Relaxed structures from a DFT study of these cases:
- N on O's site with added H near the interface of amorphous HfO2 on amorphous In3GaZn2O8
- N on O's site near the interface of amorphous HfO2 on amorphous In3GaZn2O8

They can include metastable forms and reference structures, such as a clean host or a free molecule. Learned potentials proposed many of the starting structures, and made any amorphous part.

A periodic cell (Ga10HHf40In30NO159Zn20, charge +2), relaxed in r2SCAN:
261
Lattice="11 0 0 0 11 0 0 0 26.6804" pbc="T T T"
O 4.261 5.814 0.338
In 1.624 9.276 0.27
O 4.984 10.968 0.495
Ga 0.752 4.103 0.717
O 3.368 8.287 0.714
In 9.541 1.859 0.918
O 10.391 5.436 0.862
Zn 4.915 1.781 1.091
O 0.24 7.806 1.134
O 6.954 5.43 1.372
O 7.4 9.663 1.448
Zn 6.85 7.52 1.57
In 9.559 9.385 1.802
O 0.469 2.659 1.91
O 0.611 10.223 1.894
In 1.742 0.975 2.015
Zn 5.676 4.12 1.983
O 1.844 5.051 1.987
In 4.67 9.516 1.968
In 3.559 6.54 2.126
Zn 7.137 0.433 2.241
O 8.722 7.421 2.221
In 8.757 5.224 2.34
O 9.17 0.425 2.411
O 3.432 2.146 2.437
Ga 0.618 6.454 2.385
O 6.297 2.281 2.451
O 9.002 3.174 2.776
O 5.25 7.647 2.795
O 2.98 10.446 3.01
Zn 2.96 3.827 3.265
O 4.551 4.986 3.347
O 1.983 7.359 3.273
O 5.648 10.702 3.442
O 10.481 5.75 3.645
In 1.4 9.256 3.742
Zn 4.173 0.888 3.83
Zn 7.479 2.482 3.949
In 10.858 3.525 3.932
O 10.217 9.194 3.977
O 0.593 1.372 4.272
O 7.827 5.532 4.294
In 9.822 0.267 4.417
In 9.072 7.387 4.461
In 5.747 6.444 4.618
O 7.78 0.631 4.801
O 1.849 3.81 4.891
O 7.123 8.043 4.874
In 6.484 9.911 5.201
O 3.627 1.434 5.552
O 9.812 3.74 5.707
O 3.846 6.843 5.654
O 7.096 3.014 5.778
O 1.855 9.091 5.771
Ga 8.055 4.61 5.928
In 1.67 1.881 6.012
In 2.675 5.23 6.265
O 4.691 9.711 6.335
O 6.263 5.431 6.404
H 1.576 9.856 6.378
O 9.877 0.303 6.517
O 9.66 7.744 6.456
Ga 3.405 8.377 6.557
In 7.807 1.272 6.909
Zn 5.525 3.425 6.95
Ga 4.206 0.398 6.985
Zn 9.402 9.512 7.044
O 7.473 10.108 7.117
O 1.435 0.062 7.267
O 1.043 5.622 7.406
O 5.688 1.387 7.464
O 3.803 4.071 7.534
O 8.693 5.183 7.65
In 10.609 4.104 7.673
O 0.971 2.52 7.908
Ga 9.142 6.933 7.979
N 2.665 0.256 8.101
O 9.06 2.377 8.17
Zn 6.311 6.044 8.171
O 2.97 8.05 8.308
In 10.614 0.834 8.424
O 6.292 3.971 8.85
O 7.556 7.532 8.801
Zn 1.55 6.763 8.906
In 6.904 9.605 9.047
O 9.884 9.793 8.981
O 10.475 6.939 9.276
Zn 2.304 1.855 9.364
Zn 5.643 1.291 9.474
O 7.448 0.609 9.607
In 8.129 3.592 9.641
In 4.302 4.39 9.6
In 2.875 9.733 9.642
O 4.981 10.346 9.668
O 10.193 4.256 9.815
O 4.152 2.344 9.944
O 5.335 6.35 9.854
O 2.653 5.673 10.234
Ga 10.533 8.69 10.29
O 10.488 1.081 10.473
O 1.364 8.272 10.532
Ga 9.9 5.896 10.804
O 2.39 0.374 10.879
In 7.074 7.046 11.017
O 1.74 2.928 11.115
O 8.106 5.272 11.16
In 3.871 7.09 11.18
O 6.768 9.082 11.155
In 8.585 0.627 11.294
O 9.235 7.685 11.317
In 10.687 2.981 11.512
O 8.51 2.71 11.596
Ga 5.261 10.083 11.645
O 3.656 9.052 11.654
Zn 0.813 0.35 11.894
In 3.645 1.87 11.966
O 4.112 4.076 12.047
In 2.074 4.743 12.105
O 10.806 9.682 12.066
O 5.556 0.876 12.227
O 10.937 5.216 12.183
O 5.51 6.722 12.566
In 1.423 8.372 12.738
Zn 8.111 4.148 12.882
O 10.827 1.522 13.113
O 2.633 6.599 13.101
In 9.198 8.792 13.148
O 8.163 10.709 13.054
Ga 5.064 5.053 13.254
O 2.678 0.995 13.609
O 5.287 9.837 13.673
O 6.456 4.017 13.777
O 10.798 7.483 13.817
O 1.281 3.903 13.942
O 7.788 7.659 14.046
Zn 5.936 8.017 14.026
Hf 6.405 0.436 14.255
O 9.248 4.547 14.38
Hf 0.018 5.567 14.366
Zn 3.442 10.35 14.358
O 2.3 8.755 14.632
Zn 9.81 0.697 14.686
Hf 1.217 2.01 14.691
O 4.352 5.286 14.959
O 5.211 1.918 15.086
Hf 3.172 6.991 15.337
O 0.513 10.912 15.331
O 8.108 0.42 15.409
Zn 8.315 6.699 15.579
O 10.463 2.397 15.656
O 4.928 7.969 15.672
Hf 5.84 3.883 15.77
O 1.524 5.902 15.808
O 2.478 2.369 16.226
O 10.028 5.939 16.224
O 5.868 10.757 16.174
O 3.131 10.705 16.29
O 7.504 2.791 16.359
Hf 9.282 3.843 16.416
O 6.957 5.45 16.363
Hf 1.381 9.726 16.669
Hf 4.353 1.196 16.852
O 7.662 7.943 17.03
Hf 5.836 8.936 17.214
Hf 7.811 0.916 17.334
O 4.681 3.399 17.336
O 2.521 7.83 17.251
O 10.818 8.281 17.351
O 0.157 4.106 17.575
Hf 0.669 6.413 17.638
O 9.505 10.682 17.649
Hf 2.034 3.312 17.908
O 9.262 2.082 18.229
O 8.641 4.646 18.192
O 5.959 1.272 18.312
Hf 7.087 6.013 18.34
Hf 9.062 8.804 18.32
O 5.322 7.384 18.423
O 4.51 9.907 18.52
O 7.248 10.027 18.517
O 1.306 10.664 18.458
O 3.378 1.877 18.671
O 2.207 5.184 18.699
O 0.911 2.13 19.116
Hf 10.504 0.561 19.22
O 5.995 4.81 19.344
Hf 5.246 2.995 19.439
Hf 10.06 3.678 19.421
Hf 3.621 8.148 19.365
O 10.692 5.87 19.48
O 8.357 7.185 19.474
O 1.501 7.717 19.71
O 10.025 9.479 19.985
Hf 5.92 10.714 20.035
Hf 2.521 0.668 20.087
O 6.84 2.427 20.488
Hf 1.536 5.773 20.612
O 4.529 1.04 20.728
O 9.836 1.936 20.686
O 8.726 4.5 20.726
O 3.629 6.585 20.657
O 2.733 9.698 20.72
O 5.108 9.047 20.906
O 0.652 0.176 20.996
O 0.495 3.987 21.02
O 4.294 3.683 21.141
Hf 9.299 6.348 21.126
Hf 0.714 9.068 21.169
O 7.355 10.681 21.379
O 2.306 1.923 21.71
O 0.112 6.975 21.859
Hf 7.481 3.481 21.973
Hf 0.324 2.134 22.061
O 8.018 7.609 22.068
Hf 4.393 5.481 22.213
O 6.403 5.198 22.368
O 2.259 5.6 22.512
Hf 3.919 9.128 22.574
Hf 8.207 9.518 22.64
Hf 4.145 2.152 22.659
O 1.974 8.55 22.798
O 10.224 9.392 22.783
O 4.162 0.032 23.107
O 8.832 5.377 23.085
O 6.187 2.35 23.24
O 8.904 2.596 23.24
O 4.824 7.359 23.257
O 4.051 4.048 23.648
O 0.609 0.658 23.723
O 0.435 3.233 23.798
Hf 7.211 6.605 23.764
Hf 1.372 6.854 23.77
O 7.238 8.656 24.237
O 8.606 10.898 24.239
Hf 9.714 4.163 24.481
Hf 7.523 1.671 24.641
O 3.221 1.85 24.591
Hf 10.495 10.249 24.67
O 10.925 5.896 24.827
O 3.718 9.177 24.829
O 6.096 0.195 24.923
O 5.728 5.8 25
O 2.798 6.28 25.021
Hf 4.082 0.093 25.245
O 0.562 8.478 25.22
Hf 1.161 1.887 25.273
O 8.006 3.501 25.44
O 8.373 6.315 25.5
Hf 3.816 4.357 25.616
Hf 4.469 7.395 25.603
Hf 7.251 9.87 26.062
O 10.796 0.573 26.183
O 10.555 3.134 26.175
Zn 6.876 4.821 26.239
Hf 10.074 7.092 26.219
O 9.251 9.088 26.22
O 2.112 3.542 26.274
O 2.328 0.31 26.499
O 7.882 0.961 26.604
O 6.013 8.284 26.573
O 5.199 3.33 26.669

A periodic cell (Ga10HHf40In30NO159Zn20, charge +3, net moment 1 μB), relaxed in r2SCAN:
261
Lattice="11 0 0 0 11 0 0 0 26.6804" pbc="T T T"
O 4.292 5.847 0.344
In 1.647 9.304 0.259
O 4.993 0.004 0.524
Ga 0.782 4.113 0.728
O 3.393 8.329 0.741
In 9.599 1.864 0.931
O 10.429 5.459 0.883
Zn 4.924 1.82 1.103
O 0.255 7.838 1.15
O 6.981 5.467 1.377
O 7.454 9.663 1.441
Zn 6.878 7.557 1.581
In 9.597 9.393 1.816
O 0.508 2.676 1.928
O 0.671 10.246 1.91
Zn 5.708 4.152 1.989
O 1.879 5.072 1.984
In 4.667 9.566 2.004
Zn 7.184 0.482 2.126
In 1.789 1.002 2.068
In 3.592 6.574 2.126
O 8.746 7.435 2.261
O 9.225 0.433 2.424
O 6.34 2.321 2.423
In 8.779 5.244 2.353
Ga 0.637 6.46 2.384
O 3.474 2.172 2.476
O 9.044 3.195 2.773
O 5.279 7.695 2.816
O 3.023 10.5 3.139
Zn 2.978 3.87 3.249
O 2.01 7.36 3.273
O 4.578 5.019 3.351
O 5.72 10.773 3.393
O 10.515 5.756 3.668
In 1.433 9.262 3.715
Zn 4.277 0.965 3.899
Zn 7.533 2.482 3.912
In 10.862 3.534 3.963
O 10.257 9.194 3.993
O 0.656 1.403 4.286
O 7.845 5.546 4.316
In 9.899 0.27 4.438
In 9.102 7.388 4.481
In 5.769 6.471 4.608
O 7.865 0.662 4.796
O 1.862 3.835 4.892
O 7.165 8.049 4.934
In 6.525 9.936 5.12
O 3.929 1.665 5.627
O 7.036 3.034 5.713
O 9.765 3.719 5.73
O 3.861 6.841 5.666
O 1.708 8.935 5.786
In 1.852 1.912 5.957
Ga 7.991 4.613 5.957
O 4.61 9.687 6.083
H 0.942 8.477 6.168
In 2.655 5.27 6.253
O 6.25 5.453 6.407
O 9.979 0.27 6.547
O 9.75 7.749 6.488
Ga 3.37 8.383 6.528
Zn 5.246 3.139 6.585
In 7.845 1.322 6.849
Ga 4.33 0.221 7.127
Zn 9.356 9.514 7.079
O 7.47 10.142 7.053
N 2.366 0.25 7.213
O 5.769 1.36 7.399
O 1.015 5.581 7.422
O 3.814 4.081 7.466
In 10.586 4.047 7.677
O 8.659 5.163 7.698
O 0.954 2.426 7.917
Zn 6.159 6.261 8.038
Ga 9.106 6.929 7.978
O 1.561 10.713 8.124
O 9.045 2.354 8.203
O 2.914 8.022 8.273
In 10.557 0.795 8.495
O 7.506 7.597 8.73
Zn 1.507 6.729 8.923
In 6.681 9.682 8.909
O 4.667 10.375 8.873
O 9.825 9.797 9.019
O 6.228 3.612 9.084
O 10.428 6.949 9.296
Zn 5.722 1.647 9.367
Zn 2.069 2.067 9.464
In 4.309 4.375 9.524
In 8.146 3.658 9.647
In 2.795 9.684 9.633
O 7.278 0.559 9.668
O 3.967 2.314 9.832
O 10.213 4.247 9.846
O 5.332 6.319 9.773
O 2.663 5.661 10.212
Ga 10.492 8.705 10.312
O 10.404 1.103 10.535
O 1.327 8.236 10.557
O 2.276 0.419 10.69
Ga 9.89 5.911 10.817
In 7.063 7.08 10.929
O 6.454 9.06 10.925
In 3.879 7.099 11.144
O 1.653 2.93 11.218
O 8.102 5.31 11.158
In 8.484 0.648 11.291
O 9.157 7.736 11.323
O 8.457 2.729 11.632
In 10.603 2.993 11.623
O 3.667 9.109 11.554
Zn 0.783 0.359 11.887
In 3.604 1.854 11.89
Ga 5.254 10.044 11.872
O 4.092 4.046 12.016
In 2.067 4.767 12.102
O 10.802 9.677 12.095
O 5.471 0.849 12.221
O 10.926 5.253 12.199
O 5.512 6.717 12.515
In 1.379 8.343 12.761
Zn 8.076 4.193 12.893
O 2.662 6.62 13.05
O 7.976 10.6 12.964
O 10.802 1.494 13.165
Ga 5.038 5.04 13.22
In 9.181 8.803 13.183
O 2.623 0.95 13.518
O 6.427 4.019 13.77
O 10.766 7.481 13.843
O 5.267 9.796 13.756
O 1.273 3.912 13.939
O 7.781 7.636 14.058
Zn 5.928 7.929 14.069
Hf 6.409 0.431 14.302
O 9.249 4.515 14.385
Hf 0 5.561 14.386
Zn 3.384 10.374 14.386
O 2.31 8.739 14.618
Hf 1.24 2.022 14.689
Zn 9.874 0.696 14.792
O 4.349 5.296 14.934
O 5.199 1.907 15.09
O 8.14 0.404 15.375
Hf 3.172 6.996 15.355
O 0.569 10.909 15.36
Zn 8.317 6.699 15.605
O 10.513 2.404 15.689
O 4.936 7.95 15.707
Hf 5.838 3.889 15.768
O 1.521 5.903 15.8
O 2.504 2.361 16.219
O 10.022 5.928 16.234
O 5.914 10.77 16.201
O 7.507 2.772 16.334
O 3.16 10.693 16.308
Hf 9.283 3.829 16.435
O 6.953 5.445 16.374
Hf 1.399 9.714 16.719
Hf 4.366 1.198 16.879
O 7.673 7.946 17.042
O 2.523 7.829 17.244
Hf 5.847 8.933 17.24
Hf 7.82 0.906 17.333
O 4.694 3.401 17.339
O 10.829 8.277 17.365
O 0.167 4.116 17.583
Hf 0.678 6.404 17.649
O 9.52 10.685 17.646
Hf 2.042 3.312 17.906
O 9.261 2.087 18.224
O 8.646 4.643 18.197
O 5.98 1.281 18.325
Hf 9.075 8.806 18.337
Hf 7.099 6.013 18.357
O 5.344 7.393 18.451
O 4.529 9.919 18.531
O 7.265 10.032 18.528
O 1.32 10.664 18.481
O 3.388 1.883 18.679
O 2.22 5.181 18.698
O 0.918 2.135 19.113
Hf 10.511 0.569 19.232
Hf 10.075 3.684 19.433
O 6.004 4.816 19.358
Hf 3.653 8.162 19.414
Hf 5.259 3.003 19.458
O 10.71 5.878 19.487
O 8.375 7.186 19.482
O 1.534 7.726 19.724
O 10.04 9.49 19.992
Hf 5.935 10.727 20.05
Hf 2.532 0.683 20.109
O 6.851 2.432 20.504
Hf 1.559 5.777 20.622
O 4.542 1.05 20.738
O 9.847 1.946 20.689
O 8.738 4.508 20.73
O 3.654 6.577 20.665
O 2.749 9.717 20.741
O 5.115 9.052 20.915
O 0.66 0.189 21.006
O 0.508 3.994 21.026
Hf 9.322 6.353 21.139
O 4.312 3.692 21.158
Hf 0.733 9.077 21.181
O 7.371 10.685 21.388
O 2.32 1.934 21.727
O 0.137 6.983 21.863
Hf 7.504 3.485 21.988
Hf 0.334 2.142 22.078
O 8.043 7.616 22.074
Hf 4.418 5.489 22.233
O 6.429 5.205 22.381
O 2.28 5.605 22.521
Hf 3.934 9.147 22.599
Hf 8.23 9.525 22.648
Hf 4.166 2.163 22.676
O 1.992 8.562 22.809
O 10.245 9.4 22.788
O 4.2 0.048 23.124
O 8.863 5.382 23.09
O 6.212 2.357 23.259
O 8.933 2.6 23.252
O 4.835 7.376 23.269
O 0.632 0.669 23.732
O 4.076 4.058 23.664
O 0.461 3.243 23.809
Hf 7.245 6.608 23.775
Hf 1.398 6.862 23.778
O 7.264 8.659 24.241
O 8.627 10.904 24.254
Hf 9.741 4.171 24.493
O 3.243 1.857 24.601
Hf 7.547 1.683 24.661
Hf 10.52 10.257 24.674
O 10.956 5.901 24.837
O 3.73 9.198 24.847
O 6.126 0.205 24.952
O 5.757 5.82 25.006
O 2.825 6.297 25.033
O 0.593 8.486 25.224
Hf 4.111 0.111 25.267
Hf 1.192 1.895 25.286
O 8.031 3.513 25.449
O 8.409 6.322 25.507
Hf 3.836 4.383 25.628
Hf 4.5 7.416 25.609
Hf 7.293 9.864 26.057
O 10.826 0.574 26.192
O 10.585 3.147 26.188
Hf 10.108 7.103 26.224
O 9.288 9.092 26.217
O 2.141 3.554 26.283
Zn 6.898 4.833 26.251
O 2.358 0.335 26.519
O 7.912 0.972 26.636
O 6.04 8.304 26.574
O 5.223 3.361 26.674

A periodic cell (Ga10HHf40In30NO159Zn20, charge +4), relaxed in r2SCAN:
261
Lattice="11 0 0 0 11 0 0 0 26.6804" pbc="T T T"
O 5.221 3.362 0.003
In 1.662 9.294 0.238
O 4.3 5.848 0.356
O 5.003 0.016 0.515
Ga 0.791 4.117 0.722
O 3.395 8.318 0.752
In 9.605 1.865 0.918
O 10.441 5.46 0.889
Zn 4.927 1.823 1.118
O 0.278 7.831 1.153
O 6.994 5.475 1.379
O 7.439 9.662 1.452
Zn 6.888 7.548 1.578
In 9.595 9.398 1.797
O 0.526 2.672 1.915
O 0.66 10.251 1.874
In 1.811 0.995 1.99
Zn 5.702 4.163 1.961
O 1.889 5.066 1.996
In 4.712 9.553 1.97
Zn 7.182 0.499 2.097
In 3.601 6.579 2.14
In 8.791 5.243 2.345
O 8.758 7.441 2.271
O 9.22 0.431 2.408
O 6.362 2.338 2.403
Ga 0.65 6.455 2.387
O 3.484 2.154 2.508
O 9.06 3.197 2.774
O 5.297 7.692 2.837
O 3.027 10.475 3.068
Zn 2.993 3.863 3.25
O 2.013 7.346 3.315
O 4.592 5.015 3.354
O 5.712 10.784 3.391
O 10.526 5.753 3.669
In 1.437 9.265 3.651
Zn 4.217 0.903 3.907
Zn 7.526 2.49 3.899
In 10.888 3.534 3.929
O 10.282 9.196 3.996
O 0.626 1.387 4.248
O 7.871 5.543 4.323
In 9.887 0.264 4.416
In 9.135 7.387 4.476
In 5.793 6.438 4.607
O 7.865 0.653 4.778
O 1.884 3.79 4.9
O 7.191 8.011 4.979
In 6.563 9.906 5.065
O 3.743 1.432 5.678
O 7.123 3.053 5.715
O 9.853 3.725 5.735
O 3.873 6.802 5.678
O 1.807 9.094 5.771
In 1.736 1.851 5.938
Ga 8.095 4.613 5.938
O 4.685 9.63 6.082
H 1.02 8.698 6.186
In 2.674 5.215 6.261
O 6.264 5.408 6.433
O 10.007 0.275 6.547
O 9.782 7.76 6.487
Ga 3.43 8.354 6.52
In 7.84 1.319 6.817
Zn 5.508 3.407 6.869
Ga 4.366 0.213 7.018
O 7.474 10.152 7.035
Zn 9.354 9.519 7.062
N 2.16 10.95 7.117
O 5.764 1.413 7.331
O 3.821 4.082 7.526
O 1.052 5.552 7.45
In 10.619 4.041 7.696
O 8.696 5.176 7.684
O 0.971 2.336 7.911
Zn 6.176 6.286 8.042
Ga 9.126 6.943 7.974
O 1.503 10.648 8.118
O 9.025 2.378 8.18
O 2.89 8.057 8.252
In 10.451 0.812 8.536
O 7.513 7.61 8.714
O 4.626 10.459 8.795
Zn 1.516 6.731 8.933
In 6.667 9.698 8.877
O 6.219 3.636 8.973
O 9.835 9.784 9.008
Zn 5.675 1.611 9.311
O 10.439 6.95 9.303
Zn 2.065 2.107 9.489
O 7.266 0.578 9.638
In 8.13 3.665 9.635
In 4.302 4.395 9.579
In 2.838 9.662 9.669
O 10.212 4.23 9.845
O 5.329 6.333 9.779
O 3.975 2.323 9.861
O 2.656 5.678 10.234
Ga 10.497 8.709 10.323
O 2.217 0.413 10.61
O 10.351 1.107 10.564
O 1.34 8.243 10.564
Ga 9.886 5.907 10.811
In 7.065 7.099 10.928
O 6.424 9.074 10.875
O 8.09 5.314 11.128
O 1.643 2.926 11.232
In 3.88 7.099 11.187
In 8.417 0.672 11.313
O 9.15 7.739 11.321
O 8.42 2.75 11.619
O 3.692 9.126 11.564
In 10.58 2.997 11.654
Zn 0.772 0.365 11.889
In 3.611 1.862 11.907
Ga 5.285 10.048 11.904
O 4.094 4.065 12.008
In 2.054 4.77 12.116
O 10.802 9.674 12.098
O 5.478 0.859 12.221
O 10.91 5.244 12.198
O 5.525 6.727 12.525
In 1.366 8.338 12.778
Zn 8.061 4.212 12.895
O 2.663 6.623 13.049
O 7.934 10.575 12.953
O 10.784 1.493 13.171
Ga 5.036 5.051 13.232
In 9.176 8.804 13.188
O 2.595 0.924 13.478
O 6.415 4.013 13.768
O 10.755 7.472 13.841
O 5.266 9.8 13.774
O 1.264 3.906 13.938
O 7.782 7.624 14.053
Zn 5.934 7.931 14.096
Hf 6.404 0.44 14.328
O 9.244 4.501 14.382
Hf 10.988 5.554 14.397
Zn 3.374 10.373 14.391
O 2.306 8.734 14.621
Hf 1.233 2.014 14.698
Zn 9.876 0.69 14.817
O 4.342 5.3 14.938
O 5.176 1.906 15.089
O 8.141 0.39 15.375
Hf 3.167 7 15.374
O 0.576 10.91 15.356
Zn 8.31 6.702 15.615
O 10.515 2.404 15.693
O 4.931 7.955 15.717
Hf 5.83 3.887 15.774
O 1.513 5.903 15.801
O 2.5 2.361 16.218
O 10.011 5.922 16.233
O 5.913 10.778 16.214
O 7.497 2.759 16.323
O 3.155 10.693 16.306
Hf 9.27 3.824 16.442
O 6.947 5.441 16.375
Hf 1.394 9.711 16.73
Hf 4.358 1.197 16.891
O 7.666 7.948 17.043
O 2.518 7.832 17.246
Hf 7.814 0.902 17.34
O 4.69 3.4 17.342
Hf 5.842 8.937 17.254
O 10.824 8.275 17.364
O 0.159 4.118 17.583
O 9.517 10.685 17.645
Hf 0.67 6.401 17.655
Hf 2.033 3.313 17.907
O 9.254 2.091 18.218
O 8.637 4.642 18.198
O 5.977 1.283 18.331
Hf 9.072 8.805 18.341
Hf 7.092 6.014 18.362
O 5.339 7.396 18.457
O 4.523 9.926 18.536
O 7.262 10.034 18.534
O 1.318 10.665 18.483
O 3.381 1.886 18.682
O 2.213 5.181 18.698
O 0.911 2.136 19.112
Hf 10.506 0.57 19.234
Hf 10.068 3.686 19.435
O 5.999 4.818 19.365
Hf 3.649 8.166 19.425
Hf 5.254 3.006 19.463
O 10.704 5.88 19.488
O 8.369 7.186 19.483
O 1.531 7.727 19.726
O 10.038 9.49 19.991
Hf 2.528 0.685 20.114
Hf 5.932 10.733 20.059
O 6.846 2.431 20.507
Hf 1.556 5.778 20.626
O 4.537 1.054 20.741
O 9.839 1.947 20.685
O 8.733 4.512 20.732
O 3.649 6.578 20.669
O 2.744 9.719 20.747
O 5.109 9.055 20.919
O 0.655 0.191 21.005
O 0.504 3.994 21.024
Hf 9.318 6.356 21.141
O 4.308 3.695 21.161
Hf 0.728 9.077 21.184
O 7.368 10.689 21.395
O 2.316 1.937 21.728
O 0.135 6.982 21.865
Hf 7.5 3.486 21.988
Hf 0.329 2.143 22.073
O 8.037 7.618 22.077
Hf 4.418 5.491 22.235
O 6.428 5.207 22.386
O 2.279 5.602 22.524
Hf 3.929 9.148 22.604
Hf 4.163 2.167 22.676
Hf 8.225 9.526 22.652
O 1.987 8.562 22.814
O 10.241 9.401 22.787
O 4.2 0.048 23.125
O 8.864 5.387 23.093
O 6.21 2.359 23.262
O 8.931 2.602 23.251
O 4.827 7.38 23.279
O 0.633 0.67 23.725
O 4.078 4.061 23.668
O 0.459 3.247 23.805
Hf 7.248 6.608 23.777
Hf 1.399 6.859 23.778
O 7.266 8.656 24.252
O 8.628 10.903 24.258
Hf 9.739 4.174 24.492
O 3.241 1.859 24.598
Hf 7.547 1.683 24.658
Hf 10.523 10.262 24.669
O 10.959 5.9 24.84
O 6.13 0.199 24.943
O 3.718 9.203 24.862
O 5.76 5.824 25.012
O 2.823 6.298 25.044
O 0.589 8.486 25.223
Hf 4.117 0.118 25.261
Hf 1.191 1.907 25.27
O 8.034 3.509 25.456
O 8.415 6.32 25.514
Hf 3.841 4.388 25.63
Hf 4.498 7.416 25.609
Hf 7.292 9.865 26.057
O 10.829 0.587 26.181
O 10.589 3.157 26.186
Zn 6.911 4.841 26.248
Hf 10.116 7.103 26.226
O 9.29 9.093 26.229
O 2.149 3.551 26.285
O 2.363 0.341 26.521
O 7.911 0.966 26.637
O 6.027 8.315 26.59
